Relaxed point defects in Zn2SnSiP4 (I-4)

Each is one defect in a periodic cell, named by the atoms that it adds and removes. Nearby atoms may have rearranged, and its site needn't be the most stable one. Unless it was free, the lattice is the bulk crystal's, which may come from another functional.

One P vacancy (P23Si6Sn6Zn12, charge +1), relaxed in r2SCAN:
47
Lattice="2.756 -8.2679 -5.4499 2.756 8.2679 -5.4499 8.2679 -2.756 5.4499" pbc="T T T"
Zn 5.465 -2.729 -8.247
P 6.988 -4.066 -6.885
P 4.031 -1.404 -6.892
P 9.537 -1.378 -6.911
P 7.017 1.409 -6.904
P 4.032 4.13 -6.9
Sn 5.492 -5.511 -5.457
Sn 5.515 0.034 -5.464
Zn 2.761 -2.754 -5.429
Zn 8.299 -2.73 -5.418
Zn 2.747 2.808 -5.425
P 9.673 -4.072 -4.077
P 6.905 -6.962 -3.974
P 4.146 -3.999 -3.985
P 6.89 -1.456 -3.98
P 12.411 -1.488 -3.997
P 9.655 1.519 -3.997
P 6.925 4.056 -4.001
P 4.142 7.025 -4.004
P 4.17 1.536 -3.946
Zn 8.536 -0.213 -2.899
Si 11.055 -2.823 -2.783
Si 5.467 2.922 -2.762
Si 5.517 -8.252 -2.712
Zn 2.76 -5.503 -2.733
Zn 8.314 -5.469 -2.729
Si 5.543 -2.751 -2.708
Zn 2.743 0.046 -2.727
Si 11.024 2.782 -2.692
Zn 8.307 5.499 -2.686
P 9.778 -6.863 -1.451
P 4.287 -1.318 -1.48
P 6.786 -4.14 -1.444
P 9.848 -1.426 -1.422
P 1.239 1.356 -1.441
P 9.697 4.056 -1.405
Sn 7.963 2.508 -0.295
Sn 8.287 -8.262 -0.02
Zn 5.513 -5.504 0.006
Sn 8.295 -2.774 0
Sn 2.754 -2.716 -0.023
Zn 10.963 5.481 0
Zn 5.386 -0.2 0.222
P 9.584 1.296 1.393
P 9.667 -4.247 1.477
P 6.949 -1.289 1.488
Si 8.3 0.032 2.734

One P vacancy (P23Si6Sn6Zn12, charge -1), relaxed in r2SCAN:
47
Lattice="2.756 -8.2679 -5.4499 2.756 8.2679 -5.4499 8.2679 -2.756 5.4499" pbc="T T T"
Zn 5.555 -2.786 -8.145
P 7.078 -4.184 -6.943
P 4.013 -1.389 -6.913
P 9.517 -1.384 -6.913
P 7.01 1.414 -6.902
P 4.035 4.19 -6.919
Sn 5.541 -5.488 -5.474
Zn 8.273 -2.796 -5.456
Sn 5.448 0.058 -5.471
Zn 2.753 -2.734 -5.423
P 6.869 -1.467 -4.051
P 4.086 1.576 -4.065
P 6.906 -6.96 -3.963
P 4.166 -3.983 -3.993
P 9.675 -4.033 -4.038
P 12.4 -1.47 -3.993
P 9.629 1.534 -4.018
P 6.847 4.054 -4.026
P 4.13 7.02 -3.99
Zn 8.45 -0.181 -2.937
Si 11.021 -2.774 -2.756
Zn 2.77 0.078 -2.767
Si 5.506 -8.251 -2.716
Zn 2.762 -5.476 -2.739
Zn 8.313 -5.453 -2.716
Si 5.543 -2.705 -2.711
Si 5.648 2.599 -2.721
Si 10.976 2.796 -2.68
Zn 8.257 5.437 -2.697
P 4.34 -1.23 -1.484
P 9.787 -6.875 -1.441
P 6.781 -4.108 -1.446
P 9.802 -1.359 -1.444
P 1.246 1.325 -1.391
P 9.605 3.99 -1.356
Sn 7.896 2.34 -0.096
Sn 8.265 -8.258 -0.023
Zn 5.477 -5.446 0.01
Sn 2.799 -2.672 -0.027
Sn 8.286 -2.733 0.006
Zn 11.009 0.105 0.007
Zn 10.927 5.435 0.011
Zn 5.537 -0.054 0.174
P 9.634 -4.234 1.483
P 6.943 -1.293 1.538
P 9.656 1.294 1.511
Si 8.349 0.007 2.772

One P vacancy (P23Si6Sn6Zn12, atomic moments summing to 0.5 μB), loosely relaxed in r2SCAN:
47
Lattice="2.756 -8.2679 -5.4499 2.756 8.2679 -5.4499 8.2679 -2.756 5.4499" pbc="T T T"
Zn 5.495 -2.749 -8.196
P 7.01 -4.105 -6.907
P 4.024 -1.394 -6.899
P 9.526 -1.38 -6.909
P 7.014 1.41 -6.904
P 4.032 4.157 -6.913
Sn 5.511 -5.501 -5.467
Sn 5.485 0.048 -5.464
Zn 8.278 -2.76 -5.432
Zn 2.759 -2.748 -5.429
Zn 2.752 2.83 -5.43
P 9.676 -4.061 -4.071
P 6.902 -6.963 -3.972
P 4.156 -3.994 -3.99
P 6.88 -1.456 -4.005
P 12.406 -1.479 -3.999
P 9.649 1.523 -4.001
P 4.128 1.552 -4.006
P 6.907 4.06 -4.017
P 4.134 7.024 -3.996
Zn 8.515 -0.211 -2.913
Si 11.042 -2.808 -2.778
Zn 2.756 0.054 -2.753
Si 5.512 -8.253 -2.714
Zn 2.76 -5.494 -2.737
Zn 8.317 -5.467 -2.731
Si 5.542 -2.735 -2.711
Si 5.543 2.795 -2.729
Si 11.006 2.794 -2.687
Zn 8.295 5.485 -2.694
P 9.784 -6.87 -1.45
P 6.788 -4.128 -1.451
P 4.295 -1.298 -1.483
P 9.84 -1.404 -1.432
P 1.244 1.341 -1.426
P 9.668 4.043 -1.388
Sn 7.955 2.438 -0.235
Sn 8.278 -8.259 -0.024
Zn 5.508 -5.485 0.006
Sn 8.293 -2.757 -0.003
Sn 2.766 -2.709 -0.014
Zn 10.956 5.467 0.004
Zn 5.419 -0.168 0.207
P 9.618 1.303 1.439
P 9.652 -4.243 1.472
P 6.955 -1.282 1.501
Si 8.33 0.027 2.746
